Relaxed surfaces of Ca6Pd5 (Immm)

Miller indices refer to the conventional cell with roughly a = 5.0 Å, b = 7.1 Å, c = 14.9 Å. A slab's termination, or an adsorbate's site, needn't be the most stable one. Unless it was free, the lattice is the bulk crystal's, which may come from another functional.

A (001) slab (24 Ca and 20 Pd atoms), relaxed in r2SCAN:
44
Lattice="4.9552 0 0 0 14.0672 0 0 0 29.895" pbc="T T F"
Ca 0 5.21 7.671
Ca 0 8.857 7.671
Pd 2.478 7.034 7.891
Ca 2.478 1.819 9.785
Ca 2.478 12.249 9.785
Pd 0 7.034 9.94
Pd 0 3.557 10.114
Pd 0 10.511 10.114
Pd 0 0 10.186
Ca 2.478 5.301 10.175
Ca 2.478 8.766 10.175
Pd 2.478 0 12.238
Ca 0 1.744 12.433
Ca 0 12.323 12.433
Pd 2.478 3.42 12.453
Ca 0 5.262 12.519
Ca 0 8.805 12.519
Pd 2.478 10.647 12.453
Pd 2.478 7.034 12.551
Ca 2.478 1.735 14.947
Pd 0 3.464 14.947
Ca 2.478 5.217 14.947
Ca 2.478 8.85 14.947
Pd 0 10.603 14.947
Ca 2.478 12.332 14.947
Pd 2.478 7.034 17.344
Pd 2.478 3.42 17.442
Ca 0 5.262 17.376
Ca 0 8.805 17.376
Pd 2.478 10.647 17.442
Ca 0 1.744 17.462
Ca 0 12.323 17.462
Pd 2.478 0 17.657
Pd 0 0 19.709
Ca 2.478 5.301 19.72
Ca 2.478 8.766 19.72
Pd 0 3.557 19.781
Pd 0 10.511 19.781
Pd 0 7.034 19.955
Ca 2.478 1.819 20.11
Ca 2.478 12.249 20.11
Pd 2.478 7.034 22.004
Ca 0 5.21 22.224
Ca 0 8.857 22.224

A (001) slab with O added as an adsorbate (48 Ca, 1 O and 40 Pd atoms), relaxed in r2SCAN with the first 50 atoms held:
89
Lattice="9.9104 0 0 0 14.0672 0 0 0 29.895" pbc="T T F"
Ca 0 5.21 6.421
Ca 4.955 5.21 6.421
Ca 0 8.857 6.421
Ca 4.955 8.857 6.421
Pd 2.478 7.034 6.641
Pd 7.433 7.034 6.641
Ca 2.478 1.819 8.535
Ca 7.433 1.819 8.535
Ca 2.478 12.249 8.535
Ca 7.433 12.249 8.535
Pd 0 7.034 8.69
Pd 4.955 7.034 8.69
Pd 0 0 8.936
Pd 4.955 0 8.936
Pd 0 3.557 8.864
Pd 4.955 3.557 8.864
Ca 2.478 5.301 8.925
Ca 7.433 5.301 8.925
Ca 2.478 8.766 8.925
Ca 7.433 8.766 8.925
Pd 0 10.511 8.864
Pd 4.955 10.511 8.864
Pd 2.478 0 10.988
Pd 7.433 0 10.988
Ca 0 1.744 11.183
Ca 4.955 1.744 11.183
Pd 2.478 3.42 11.203
Pd 7.433 3.42 11.203
Pd 2.478 10.647 11.203
Pd 7.433 10.647 11.203
Ca 0 12.323 11.183
Ca 4.955 12.323 11.183
Ca 0 5.262 11.269
Ca 4.955 5.262 11.269
Pd 2.478 7.034 11.301
Pd 7.433 7.034 11.301
Ca 0 8.805 11.269
Ca 4.955 8.805 11.269
Ca 2.478 1.735 13.697
Ca 7.433 1.735 13.697
Pd 0 3.464 13.697
Pd 4.955 3.464 13.697
Ca 2.478 5.217 13.697
Ca 7.433 5.217 13.697
Ca 2.478 8.85 13.697
Ca 7.433 8.85 13.697
Pd 0 10.603 13.697
Pd 4.955 10.603 13.697
Ca 2.478 12.332 13.697
Ca 7.433 12.332 13.697
Ca 4.95 1.712 16.148
Ca 4.97 5.274 16.106
Ca 9.892 5.278 16.105
Pd 7.431 7.013 16.113
Pd 2.478 7.058 16.069
Ca 4.965 8.801 16.139
Ca 9.902 8.803 16.141
Ca 0.005 1.713 16.15
Pd 2.477 3.385 16.163
Pd 7.433 3.445 16.202
Pd 2.478 10.639 16.191
Pd 7.433 10.662 16.211
Ca 0.022 12.313 16.233
Ca 4.934 12.313 16.236
Pd 7.433 14.006 16.37
Pd 2.478 0.066 16.452
Pd 0.03 0.067 18.449
Pd 4.922 0.08 18.449
Pd 5.121 3.473 18.354
Pd 9.738 3.482 18.352
Ca 2.474 5.251 18.398
Ca 7.437 8.74 18.48
Ca 2.48 8.788 18.451
Ca 7.428 5.283 18.581
Pd 4.964 10.491 18.557
Pd 9.908 10.5 18.556
Pd 4.925 6.941 18.746
Ca 7.434 1.744 18.794
Pd 0.024 6.945 18.755
Ca 7.431 12.242 18.845
Ca 2.481 12.326 18.85
Ca 2.471 2.073 19.092
O 2.471 3.971 20.379
Pd 2.487 7.157 20.689
Pd 7.466 7.062 20.765
Ca 0.528 4.826 20.882
Ca 4.417 4.812 20.879
Ca 4.992 8.704 20.981
Ca 9.902 8.724 20.983

A (001) slab with O added as an adsorbate (48 Ca, 1 O and 40 Pd atoms), relaxed in r2SCAN with the first 50 atoms held:
89
Lattice="9.9104 0 0 0 14.0672 0 0 0 29.895" pbc="T T F"
Ca 0 5.21 6.421
Ca 4.955 5.21 6.421
Ca 0 8.857 6.421
Ca 4.955 8.857 6.421
Pd 2.478 7.034 6.641
Pd 7.433 7.034 6.641
Ca 2.478 1.819 8.535
Ca 7.433 1.819 8.535
Ca 2.478 12.249 8.535
Ca 7.433 12.249 8.535
Pd 0 7.034 8.69
Pd 4.955 7.034 8.69
Pd 0 0 8.936
Pd 4.955 0 8.936
Pd 0 3.557 8.864
Pd 4.955 3.557 8.864
Ca 2.478 5.301 8.925
Ca 7.433 5.301 8.925
Ca 2.478 8.766 8.925
Ca 7.433 8.766 8.925
Pd 0 10.511 8.864
Pd 4.955 10.511 8.864
Pd 2.478 0 10.988
Pd 7.433 0 10.988
Ca 0 1.744 11.183
Ca 4.955 1.744 11.183
Pd 2.478 3.42 11.203
Pd 7.433 3.42 11.203
Pd 2.478 10.647 11.203
Pd 7.433 10.647 11.203
Ca 0 12.323 11.183
Ca 4.955 12.323 11.183
Ca 0 5.262 11.269
Ca 4.955 5.262 11.269
Pd 2.478 7.034 11.301
Pd 7.433 7.034 11.301
Ca 0 8.805 11.269
Ca 4.955 8.805 11.269
Ca 2.478 1.735 13.697
Ca 7.433 1.735 13.697
Pd 0 3.464 13.697
Pd 4.955 3.464 13.697
Ca 2.478 5.217 13.697
Ca 7.433 5.217 13.697
Ca 2.478 8.85 13.697
Ca 7.433 8.85 13.697
Pd 0 10.603 13.697
Pd 4.955 10.603 13.697
Ca 2.478 12.332 13.697
Ca 7.433 12.332 13.697
Pd 2.455 3.432 16.128
Ca 4.929 5.266 16.147
Ca 9.908 5.289 16.098
Pd 2.466 7.01 16.111
Pd 7.421 7.056 16.077
Ca 4.941 8.8 16.11
Ca 9.908 8.812 16.115
Ca 0.006 1.685 16.154
Ca 4.918 1.771 16.237
Pd 2.487 10.643 16.193
Pd 7.409 10.648 16.183
Ca 0.002 12.293 16.197
Ca 4.938 12.339 16.191
Pd 7.502 3.413 16.281
Pd 2.47 0.026 16.428
Pd 7.417 14.039 16.387
Pd 9.615 3.501 18.317
Pd 9.85 14.007 18.421
Pd 4.902 14.063 18.446
Pd 4.992 3.586 18.546
Ca 2.422 5.206 18.548
Ca 7.405 5.358 18.474
Ca 2.461 8.761 18.45
Ca 7.414 8.777 18.459
Pd 4.925 10.51 18.498
Pd 9.891 10.509 18.539
Pd 4.902 7.055 18.707
Pd 9.887 7.098 18.701
Ca 7.338 1.768 18.835
Ca 7.383 12.236 18.841
Ca 2.462 12.271 18.838
Ca 2.354 1.933 18.994
O 1.33 3.705 19.799
Pd 2.574 7.127 20.748
Pd 7.464 7.066 20.76
Ca 0.162 5.094 20.933
Ca 5.005 5.281 20.974
Ca 0.002 8.831 20.984
Ca 4.987 8.909 20.961

A (001) slab (48 Ca and 40 Pd atoms), relaxed in r2SCAN with the first 50 atoms held:
88
Lattice="9.9104 0 0 0 14.0672 0 0 0 29.895" pbc="T T F"
Ca 0 5.21 6.421
Ca 4.955 5.21 6.421
Ca 0 8.857 6.421
Ca 4.955 8.857 6.421
Pd 2.478 7.034 6.641
Pd 7.433 7.034 6.641
Ca 2.478 1.819 8.535
Ca 7.433 1.819 8.535
Ca 2.478 12.249 8.535
Ca 7.433 12.249 8.535
Pd 0 7.034 8.69
Pd 4.955 7.034 8.69
Pd 0 0 8.936
Pd 4.955 0 8.936
Pd 0 3.557 8.864
Pd 4.955 3.557 8.864
Ca 2.478 5.301 8.925
Ca 7.433 5.301 8.925
Ca 2.478 8.766 8.925
Ca 7.433 8.766 8.925
Pd 0 10.511 8.864
Pd 4.955 10.511 8.864
Pd 2.478 0 10.988
Pd 7.433 0 10.988
Ca 0 1.744 11.183
Ca 4.955 1.744 11.183
Pd 2.478 3.42 11.203
Pd 7.433 3.42 11.203
Pd 2.478 10.647 11.203
Pd 7.433 10.647 11.203
Ca 0 12.323 11.183
Ca 4.955 12.323 11.183
Ca 0 5.262 11.269
Ca 4.955 5.262 11.269
Pd 2.478 7.034 11.301
Pd 7.433 7.034 11.301
Ca 0 8.805 11.269
Ca 4.955 8.805 11.269
Ca 2.478 1.735 13.697
Ca 7.433 1.735 13.697
Pd 0 3.464 13.697
Pd 4.955 3.464 13.697
Ca 2.478 5.217 13.697
Ca 7.433 5.217 13.697
Ca 2.478 8.85 13.697
Ca 7.433 8.85 13.697
Pd 0 10.603 13.697
Pd 4.955 10.603 13.697
Ca 2.478 12.332 13.697
Ca 7.433 12.332 13.697
Ca 0 5.263 16.115
Ca 4.957 5.262 16.116
Pd 2.478 7.034 16.084
Pd 7.434 7.036 16.085
Ca 0.001 8.803 16.116
Ca 4.955 8.802 16.115
Ca 0.002 1.743 16.203
Ca 4.955 1.743 16.202
Pd 2.478 3.418 16.191
Pd 7.434 3.418 16.191
Pd 7.433 10.647 16.191
Pd 2.479 10.651 16.191
Ca 0 12.32 16.201
Ca 4.957 12.32 16.202
Pd 2.478 14.06 16.403
Pd 7.433 14.064 16.401
Pd 0.002 14.06 18.438
Pd 4.957 14.064 18.438
Pd 0.003 3.561 18.514
Pd 4.956 3.558 18.514
Ca 2.48 5.303 18.453
Ca 7.435 5.302 18.456
Ca 2.479 8.769 18.454
Ca 7.434 8.765 18.457
Pd 0.002 10.51 18.516
Pd 4.957 10.508 18.516
Pd 0.004 7.036 18.689
Pd 4.957 7.037 18.692
Ca 2.478 1.814 18.845
Ca 7.436 1.818 18.841
Ca 2.48 12.248 18.847
Ca 7.433 12.249 18.843
Pd 2.48 7.035 20.74
Pd 7.433 7.033 20.743
Ca 0.005 5.213 20.95
Ca 4.956 5.21 20.951
Ca 0.005 8.859 20.952
Ca 4.957 8.858 20.955

A (001) slab (48 Ca and 40 Pd atoms), relaxed in HSE06+D4 with the first 50 atoms held:
88
Lattice="9.9104 0 0 0 14.0672 0 0 0 29.895" pbc="T T F"
Ca 0 5.21 6.421
Ca 4.955 5.21 6.421
Ca 0 8.857 6.421
Ca 4.955 8.857 6.421
Pd 2.478 7.034 6.641
Pd 7.433 7.034 6.641
Ca 2.478 1.819 8.535
Ca 7.433 1.819 8.535
Ca 2.478 12.249 8.535
Ca 7.433 12.249 8.535
Pd 0 7.034 8.69
Pd 4.955 7.034 8.69
Pd 0 0 8.936
Pd 4.955 0 8.936
Pd 0 3.557 8.864
Pd 4.955 3.557 8.864
Ca 2.478 5.301 8.925
Ca 7.433 5.301 8.925
Ca 2.478 8.766 8.925
Ca 7.433 8.766 8.925
Pd 0 10.511 8.864
Pd 4.955 10.511 8.864
Pd 2.478 0 10.988
Pd 7.433 0 10.988
Ca 0 1.744 11.183
Ca 4.955 1.744 11.183
Pd 2.478 3.42 11.203
Pd 7.433 3.42 11.203
Pd 2.478 10.647 11.203
Pd 7.433 10.647 11.203
Ca 0 12.323 11.183
Ca 4.955 12.323 11.183
Ca 0 5.262 11.269
Ca 4.955 5.262 11.269
Pd 2.478 7.034 11.301
Pd 7.433 7.034 11.301
Ca 0 8.805 11.269
Ca 4.955 8.805 11.269
Ca 2.478 1.735 13.697
Ca 7.433 1.735 13.697
Pd 0 3.464 13.697
Pd 4.955 3.464 13.697
Ca 2.478 5.217 13.697
Ca 7.433 5.217 13.697
Ca 2.478 8.85 13.697
Ca 7.433 8.85 13.697
Pd 0 10.603 13.697
Pd 4.955 10.603 13.697
Ca 2.478 12.332 13.697
Ca 7.433 12.332 13.697
Ca 0 5.264 16.126
Ca 4.955 5.264 16.126
Pd 2.478 7.034 16.103
Pd 7.433 7.034 16.103
Ca 0 8.804 16.126
Ca 4.955 8.804 16.126
Ca 0 1.743 16.205
Ca 4.955 1.743 16.205
Pd 2.478 3.428 16.189
Pd 7.433 3.428 16.189
Pd 2.478 10.639 16.189
Pd 7.433 10.639 16.189
Ca 0 12.324 16.205
Ca 4.955 12.324 16.205
Pd 2.478 0 16.407
Pd 7.433 0 16.407
Pd 0 0 18.47
Pd 4.955 0 18.47
Pd 0 3.55 18.521
Pd 4.955 3.55 18.521
Ca 2.478 5.302 18.477
Ca 7.433 5.302 18.477
Ca 2.478 8.765 18.477
Ca 7.433 8.765 18.477
Pd 0 10.517 18.521
Pd 4.955 10.517 18.521
Pd 0 7.034 18.695
Pd 4.955 7.034 18.695
Ca 2.478 1.822 18.874
Ca 7.433 1.822 18.874
Ca 2.478 12.245 18.874
Ca 7.433 12.245 18.874
Pd 2.478 7.034 20.768
Pd 7.433 7.034 20.768
Ca 0 5.183 20.986
Ca 4.955 5.183 20.986
Ca 0 8.884 20.986
Ca 4.955 8.884 20.986

A (001) slab with O added as an adsorbate (48 Ca, 1 O and 40 Pd atoms), relaxed in HSE06+D4 with the first 50 atoms held:
89
Lattice="9.9104 0 0 0 14.0672 0 0 0 29.895" pbc="T T F"
Ca 0 5.21 6.421
Ca 4.955 5.21 6.421
Ca 0 8.857 6.421
Ca 4.955 8.857 6.421
Pd 2.478 7.034 6.641
Pd 7.433 7.034 6.641
Ca 2.478 1.819 8.535
Ca 7.433 1.819 8.535
Ca 2.478 12.249 8.535
Ca 7.433 12.249 8.535
Pd 0 7.034 8.69
Pd 4.955 7.034 8.69
Pd 0 0 8.936
Pd 4.955 0 8.936
Pd 0 3.557 8.864
Pd 4.955 3.557 8.864
Ca 2.478 5.301 8.925
Ca 7.433 5.301 8.925
Ca 2.478 8.766 8.925
Ca 7.433 8.766 8.925
Pd 0 10.511 8.864
Pd 4.955 10.511 8.864
Pd 2.478 0 10.988
Pd 7.433 0 10.988
Ca 0 1.744 11.183
Ca 4.955 1.744 11.183
Pd 2.478 3.42 11.203
Pd 7.433 3.42 11.203
Pd 2.478 10.647 11.203
Pd 7.433 10.647 11.203
Ca 0 12.323 11.183
Ca 4.955 12.323 11.183
Ca 0 5.262 11.269
Ca 4.955 5.262 11.269
Pd 2.478 7.034 11.301
Pd 7.433 7.034 11.301
Ca 0 8.805 11.269
Ca 4.955 8.805 11.269
Ca 2.478 1.735 13.697
Ca 7.433 1.735 13.697
Pd 0 3.464 13.697
Pd 4.955 3.464 13.697
Ca 2.478 5.217 13.697
Ca 7.433 5.217 13.697
Ca 2.478 8.85 13.697
Ca 7.433 8.85 13.697
Pd 0 10.603 13.697
Pd 4.955 10.603 13.697
Ca 2.478 12.332 13.697
Ca 7.433 12.332 13.697
Ca 0.008 1.702 16.149
Ca 4.947 1.703 16.148
Ca 4.974 5.278 16.113
Ca 9.89 5.28 16.112
Pd 2.477 7.049 16.087
Pd 7.432 7.014 16.134
Ca 4.965 8.801 16.143
Ca 9.901 8.802 16.143
Pd 2.476 3.403 16.157
Pd 7.433 3.451 16.2
Pd 2.478 10.64 16.182
Pd 7.432 10.647 16.208
Ca 0.018 12.313 16.233
Ca 4.937 12.314 16.235
Pd 2.478 0.056 16.446
Pd 7.433 14.001 16.375
Pd 9.737 3.471 18.348
Pd 5.125 3.465 18.35
Ca 2.477 5.252 18.419
Pd 0.027 0.067 18.481
Pd 4.926 0.076 18.481
Ca 7.434 8.731 18.505
Ca 2.478 8.793 18.46
Ca 7.43 5.29 18.619
Pd 4.961 10.503 18.561
Pd 9.905 10.506 18.562
Pd 0.036 6.961 18.736
Pd 4.918 6.961 18.736
Ca 7.434 1.74 18.829
Ca 7.431 12.232 18.878
Ca 2.479 12.325 18.879
Ca 2.473 2.065 19.112
O 2.475 3.957 20.377
Pd 2.48 7.177 20.709
Pd 7.441 7.063 20.838
Ca 0.535 4.793 20.892
Ca 4.416 4.787 20.893
Ca 4.988 8.743 21.007
Ca 9.882 8.748 21.007
